Relaxed structures: R-3m Sr3P2O8(0001) on P63/m Ca5P3O12F(0001)

3 cells of Sr3P2O8(0001) on 1 of Ca5P3O12F(0001), with [1-100] along [11-20]; the film is strained by +0.3% and +0.3% in the plane and +0.1% along its normal. The learned potential PET-MAD placed the film on the substrate, for up to three pairs of terminations. DFT then relaxed up to 6 Å on each side of the interface, with the rest of the substrate held and the rest of the film rigid, and the same atoms of each slab alone.

The interface (30 Ca, 6 F, 144 O, 36 P and 27 Sr atoms), relaxed in r2SCAN+rVV10:
243
Lattice="9.3198 0 0 -4.6599 8.0712 0 0 0 53.76" pbc="T T F"
Ca -0.002 5.385 6.95
O 0.599 2.979 7.095
O -2.385 6.06 7.095
O 1.78 7.106 7.101
F 9.316 0.003 8.21
O 2.843 2.431 8.242
O 5.342 4.39 8.246
O 5.794 1.25 8.25
P 1.505 3.161 8.335
P -2.68 5.188 8.338
P 1.169 7.797 8.341
Ca 2.273 0.076 8.439
Ca 8.113 1.938 8.44
Ca 3.584 6.063 8.441
O -1.429 4.275 8.507
O 1.674 4.7 8.5
O -0.251 7.175 8.502
O 0.726 2.654 9.573
O -2.732 6.121 9.573
O 1.994 7.368 9.579
Ca 4.656 2.688 9.822
Ca 0.002 5.382 10.163
O 2.745 0.689 10.566
O 7.361 2.03 10.569
O 3.88 5.354 10.568
O 4.924 0.996 11.739
O 3.061 3.311 11.739
O 5.997 3.764 11.735
P 3.574 0.254 11.784
Ca 1.086 2.004 11.789
P 7.316 2.968 11.783
O -0.786 3.91 11.8
P 3.091 4.85 11.784
O 1.667 5.435 11.802
Ca -3.469 6.124 11.79
O -0.881 6.799 11.798
Ca 2.382 8.01 11.791
F -4.657 8.069 11.812
O 2.783 0.693 13.027
O 7.328 2.063 13.027
O 3.869 5.314 13.027
Ca 4.66 2.69 13.509
Ca 0 5.381 13.499
O 0.791 2.757 13.982
O -2.668 6.008 13.982
O 1.877 7.378 13.982
F 0 0 15.219
Ca 2.283 0.06 15.219
O 5.542 1.277 15.219
Ca 8.126 1.947 15.219
O 2.995 2.633 15.219
P 1.577 3.216 15.219
O 5.443 4.161 15.219
O -1.344 4.298 15.219
O 1.61 4.758 15.219
P -2.663 5.098 15.219
Ca 3.571 6.064 15.219
O -0.266 7.086 15.219
P 1.086 7.828 15.219
O 0.791 2.757 16.456
O -2.668 6.008 16.456
O 1.877 7.378 16.456
Ca 4.66 2.69 16.929
Ca 0 5.381 16.939
O 2.783 0.693 17.412
O 7.328 2.063 17.412
O 3.869 5.314 17.412
F 0 0 18.649
P 3.574 0.243 18.649
O 4.926 0.985 18.649
Ca 1.089 2.007 18.649
P 7.323 2.974 18.649
O 3.05 3.313 18.649
O 6.004 3.774 18.649
O -0.783 3.91 18.649
P 3.083 4.855 18.649
O 1.665 5.438 18.649
Ca -3.466 6.124 18.649
O -0.882 6.794 18.649
Ca 2.377 8.011 18.649
O 2.783 0.693 19.886
O 7.328 2.063 19.886
O 3.869 5.314 19.886
Ca 4.66 2.69 20.368
Ca 0 5.381 20.359
O 0.791 2.757 20.841
O -2.668 6.008 20.841
O 1.877 7.378 20.841
F -0.005 0.007 22.056
Ca 2.29 0.063 22.068
O 5.513 1.27 22.073
Ca 8.116 1.959 22.073
O 3.008 2.663 22.067
P 1.581 3.226 22.075
O 5.465 4.133 22.069
O -1.326 4.321 22.125
O 1.593 4.768 22.107
P -2.66 5.096 22.081
Ca 3.573 6.057 22.076
O -0.266 7.062 22.105
P 1.075 7.823 22.077
O 0.798 2.726 23.303
O -2.724 6.034 23.299
O 1.896 7.391 23.308
Ca 4.657 2.691 23.833
Ca 0.023 5.373 23.962
O 2.882 0.817 24.21
O 7.184 2.072 24.227
O 3.929 5.173 24.226
F 4.64 8.069 25.319
Ca 1.097 2.002 25.42
Ca -3.461 6.129 25.43
Ca 2.354 8.019 25.433
P 3.512 0.247 25.501
P 7.345 2.918 25.51
O -0.664 3.702 25.524
P 3.133 4.891 25.519
O 1.797 5.632 25.542
O -1.083 6.793 25.487
O 6.091 3.812 25.634
O 4.895 0.918 25.674
O 2.992 3.357 25.652
O 2.607 0.696 26.671
O 7.331 1.93 26.701
O 4.005 5.379 26.7
Ca 4.694 2.722 27.436
Sr -1.273 2.754 28.895
Sr 2.959 5.6 28.897
Sr -1.625 7.855 28.899
O 3.091 2.813 29.145
O 5.374 1.279 29.157
O 5.577 4.028 29.159
O 7.612 0.113 29.332
O 0.962 1.469 29.348
O 5.462 6.548 29.338
O 0.905 3.976 29.377
O -1.652 5.354 29.374
O 0.814 6.877 29.377
P 6.15 0.118 29.825
P 1.703 2.734 29.827
P 6.194 5.282 29.827
Sr 0.011 0.014 31.249
O -1.438 2.704 31.247
O 3.095 5.49 31.248
O -1.578 8.019 31.249
Sr 4.68 2.708 31.286
Sr 0.019 5.402 31.29
O 6.102 0.26 31.354
O 1.865 2.717 31.354
O 6.102 5.164 31.356
P 3.112 0.003 32.778
P -1.507 2.706 32.776
P 3.122 5.426 32.777
O 3.837 1.274 33.274
O -0.774 1.446 33.295
O 6.349 2.698 33.269
O -0.792 3.975 33.298
O 3.86 4.161 33.27
O 1.664 5.408 33.296
O 3.844 6.69 33.3
O -0.806 6.819 33.3
O -3.006 8.069 33.294
Sr 6.236 0.021 33.809
Sr 1.576 2.711 33.809
Sr -3.084 5.401 33.809
Sr 0.021 0.02 35.368
Sr 4.681 2.711 35.368
Sr 0.021 5.401 35.368
O 4.587 0.054 35.904
O 2.37 1.266 35.908
O 7.089 1.43 35.906
O -0.072 2.744 35.904
O 7.03 3.957 35.908
O 2.429 4.121 35.906
O 4.587 5.434 35.904
O 2.37 6.647 35.908
O -2.23 6.811 35.906
P 3.13 0.02 36.428
P -1.53 2.71 36.428
P 3.13 5.401 36.428
O 0.026 0.017 37.804
O 4.686 2.707 37.804
O 0.026 5.398 37.804
Sr 6.233 0.021 37.88
Sr 1.573 2.712 37.88
Sr -3.087 5.402 37.88
O 3.132 0.019 37.957
O -1.527 2.709 37.957
O 3.132 5.4 37.957
P 0.023 0.019 39.333
P 4.683 2.709 39.333
P 0.023 5.4 39.333
O 0.722 1.3 39.854
O 5.442 1.464 39.857
O 3.224 2.676 39.853
O 5.381 3.991 39.854
O 0.782 4.155 39.857
O -1.436 5.366 39.853
O 0.722 6.681 39.854
O -3.878 6.845 39.857
O 3.224 8.056 39.853
Sr 3.129 0.021 40.394
Sr -1.531 2.711 40.394
Sr 3.129 5.401 40.394
Sr 6.234 0.02 41.953
Sr 1.575 2.711 41.953
Sr -3.085 5.401 41.953
O 1.481 0.03 42.471
O -0.717 1.278 42.474
O 3.961 1.441 42.47
O 6.141 2.72 42.471
O 3.943 3.969 42.474
O -0.699 4.132 42.47
O 1.481 5.41 42.471
O -0.717 6.659 42.474
O 3.961 6.822 42.47
P 0.022 0.019 42.979
P 4.682 2.71 42.979
P 0.022 5.4 42.979
O 6.239 0.007 44.372
O 1.58 2.697 44.372
O -3.08 5.388 44.372
O 0.024 0.014 44.513
Sr 3.126 0.026 44.508
Sr -1.533 2.717 44.508
O 4.684 2.705 44.513
O 0.024 5.395 44.513
Sr 3.126 5.407 44.508
P 6.236 0.018 45.913
P 1.576 2.708 45.913
P -3.084 5.399 45.913
O 6.932 1.288 46.443
O 0.128 2.681 46.445
O 2.272 3.979 46.443
O 4.788 5.372 46.445
O -2.387 6.669 46.443
O 0.128 8.062 46.445
O 2.324 1.473 46.455
O -2.336 4.163 46.455
O 2.324 6.853 46.455
Sr 0.022 0.02 46.816
Sr 4.682 2.711 46.816
Sr 0.022 5.401 46.816

The strained slab of R-3m Sr3P2O8(0001) alone (72 O, 18 P and 27 Sr atoms), relaxed in r2SCAN+rVV10:
117
Lattice="9.3198 0 0 -4.6599 8.0712 0 0 0 32" pbc="T T F"
Sr 3.127 0.022 7.065
Sr -1.534 2.714 7.067
Sr 3.127 5.404 7.067
O 7.681 0.035 7.426
O 5.5 1.27 7.429
O 0.861 1.454 7.416
O 3.021 2.726 7.421
O 0.839 3.961 7.433
O 5.521 4.144 7.422
O -1.639 5.416 7.422
O -3.821 6.651 7.431
O 0.861 6.835 7.418
P 6.233 0.021 7.962
P 1.574 2.711 7.961
P -3.085 5.402 7.962
Sr 0.022 0.032 9.377
O 3.129 0.014 9.365
O -1.53 2.703 9.365
Sr 4.676 2.717 9.377
Sr 0.018 5.412 9.377
O 3.128 5.393 9.365
O 6.232 0.011 9.502
O 1.578 2.697 9.501
O -3.081 5.395 9.502
P 3.127 0.02 10.9
P -1.532 2.711 10.9
P 3.127 5.401 10.9
O 1.668 0.011 11.405
O 3.848 1.29 11.403
O -0.795 1.453 11.41
O 6.328 2.702 11.404
O -0.811 3.981 11.402
O 3.866 4.143 11.409
O 1.668 5.392 11.405
O 3.848 6.671 11.401
O -0.794 6.834 11.409
Sr 6.234 0.022 11.929
Sr 1.574 2.712 11.929
Sr -3.086 5.402 11.929
Sr 0.02 0.021 13.488
Sr 4.679 2.712 13.488
Sr 0.02 5.402 13.488
O 4.586 0.055 14.024
O 2.368 1.267 14.028
O 7.088 1.431 14.026
O -0.074 2.745 14.024
O 7.028 3.958 14.028
O 2.428 4.122 14.026
O 4.586 5.436 14.024
O 2.368 6.648 14.028
O -2.232 6.812 14.026
P 3.128 0.021 14.548
P -1.532 2.712 14.548
P 3.128 5.402 14.548
O 0.025 0.018 15.924
O 4.685 2.708 15.924
O 0.025 5.399 15.924
Sr 6.231 0.023 16
Sr 1.571 2.713 16
Sr -3.089 5.403 16
O 3.131 0.02 16.077
O -1.529 2.71 16.077
O 3.131 5.401 16.077
P 0.021 0.02 17.453
P 4.681 2.711 17.453
P 0.022 5.401 17.453
O 0.72 1.301 17.974
O 5.441 1.466 17.977
O 3.222 2.677 17.973
O 5.38 3.992 17.974
O 0.781 4.156 17.977
O -1.437 5.367 17.973
O 0.72 6.682 17.974
O -3.879 6.846 17.977
O 3.223 8.058 17.973
Sr 3.127 0.022 18.514
Sr -1.532 2.712 18.514
Sr 3.127 5.402 18.514
Sr 6.233 0.021 20.073
Sr 1.573 2.712 20.073
Sr -3.087 5.402 20.073
O 1.479 0.031 20.591
O -0.719 1.28 20.594
O 3.96 1.442 20.59
O 6.139 2.721 20.591
O 3.941 3.97 20.594
O -0.7 4.133 20.59
O 1.479 5.412 20.591
O -0.719 6.66 20.594
O 3.96 6.823 20.59
P 0.02 0.02 21.099
P 4.68 2.711 21.099
P 0.02 5.401 21.099
O 6.238 0.008 22.492
O 1.578 2.699 22.492
O -3.082 5.389 22.492
O 0.022 0.016 22.633
Sr 3.125 0.028 22.628
Sr -1.535 2.718 22.628
O 4.682 2.706 22.633
O 0.022 5.396 22.633
Sr 3.125 5.408 22.628
P 6.234 0.019 24.033
P 1.574 2.709 24.033
P -3.086 5.4 24.033
O 6.931 1.29 24.563
O 2.323 1.474 24.575
O 0.126 2.683 24.565
O 2.271 3.98 24.563
O -2.337 4.164 24.575
O 4.786 5.373 24.565
O -2.389 6.67 24.563
O 2.323 6.855 24.575
O 0.126 8.063 24.565
Sr 0.02 0.021 24.936
Sr 4.68 2.712 24.936
Sr 0.02 5.402 24.936
